Relaxed structures: P-4m2 AlGaAs2(001) [zincblende (100)] on I-42m Cu2WS4(001)

2 cells of AlGaAs2(001) on 1 of Cu2WS4(001), with [110] along [100]; the film is strained by −4.5% and −4.5% in the plane and +4.1% along its normal. The learned potential PET-MAD placed the film on the substrate, for up to three pairs of terminations. DFT then relaxed up to 6 Å on each side of the interface, with the rest of the substrate held and the rest of the film rigid, and the same atoms of each slab alone.

The interface (8 Al, 16 As, 8 Cu, 8 Ga, 16 S and 4 W atoms), relaxed in r2SCAN+rVV10:
60
Lattice="5.3975 0 0 0 5.3975 0 0 0 56" pbc="T T F"
S 1.407 1.408 7.336
S 3.988 3.987 7.336
Cu 2.697 0 8.635
Cu 0 2.694 8.639
W 2.698 2.698 8.623
S 3.982 1.41 9.922
S 1.409 3.984 9.922
S 1.288 1.288 12.454
S 4.109 4.109 12.454
W 0 0 13.743
Cu 2.699 0 13.743
Cu 0 2.699 13.743
S 4.109 1.288 15.031
S 1.288 4.109 15.031
S 1.411 1.411 17.506
S 3.987 3.987 17.506
Cu 2.699 0 18.795
Cu 0 2.699 18.795
W 2.699 2.699 18.795
S 3.987 1.411 20.083
S 1.411 3.987 20.083
S 1.328 1.337 22.586
S 4.064 4.073 22.586
W 5.394 0.007 23.78
Cu 2.695 0.006 23.911
Cu 5.395 2.706 23.911
S 4.143 1.258 25.186
S 1.246 4.155 25.188
Ga 5.39 0.013 27.234
As 1.592 1.613 27.768
As 3.79 3.811 27.767
Al 2.691 0.013 29.284
Al 5.389 2.712 29.284
As 4.053 1.35 30.785
As 1.328 4.074 30.785
Ga 2.69 2.712 32.232
Ga 5.389 0.013 32.256
As 1.341 1.362 33.722
As 4.039 4.061 33.722
Al 2.691 0.011 35.201
Al 5.389 2.71 35.201
As 4.041 1.36 36.677
As 1.342 4.059 36.677
Ga 5.392 0.009 38.154
Ga 2.693 2.708 38.154
As 1.341 1.362 39.627
As 4.039 4.061 39.627
Al 2.691 0.011 41.106
Al 5.389 2.71 41.106
As 4.041 1.36 42.582
As 1.342 4.059 42.582
Ga 5.392 0.009 44.058
Ga 2.693 2.708 44.058
As 1.348 1.371 45.523
As 4.031 4.051 45.525
Al 2.688 0.01 47.027
Al 5.389 2.71 47.028
As 4.289 1.109 48.575
Ga 2.684 2.712 48.642
As 1.081 4.316 48.577

The strained slab of P-4m2 AlGaAs2(001) [zincblende (100)] alone (8 Al, 16 As and 8 Ga atoms), relaxed in r2SCAN+rVV10:
32
Lattice="5.3975 0 0 0 5.3975 0 0 0 34.56" pbc="T T F"
Ga 5.382 0.018 6.724
As 1.583 1.616 6.864
As 3.784 3.817 6.865
Al 2.683 0.018 8.427
Al 5.382 2.716 8.427
As 4.043 1.357 9.917
As 1.327 4.073 9.917
Ga 5.383 0.016 11.392
Ga 2.684 2.715 11.377
As 1.336 1.364 12.853
As 4.035 4.063 12.853
Al 2.686 0.013 14.332
Al 5.385 2.712 14.332
As 4.036 1.362 15.808
As 1.338 4.06 15.808
Ga 5.387 0.011 17.285
Ga 2.688 2.71 17.285
As 1.336 1.364 18.758
As 4.035 4.063 18.758
Al 2.686 0.013 20.237
Al 5.385 2.712 20.237
As 4.036 1.362 21.713
As 1.338 4.06 21.713
Ga 5.387 0.011 23.189
Ga 2.688 2.71 23.189
As 1.343 1.372 24.654
As 4.026 4.053 24.656
Al 2.683 0.012 26.158
Al 5.385 2.712 26.159
As 4.284 1.111 27.706
As 1.076 4.318 27.708
Ga 2.679 2.714 27.772
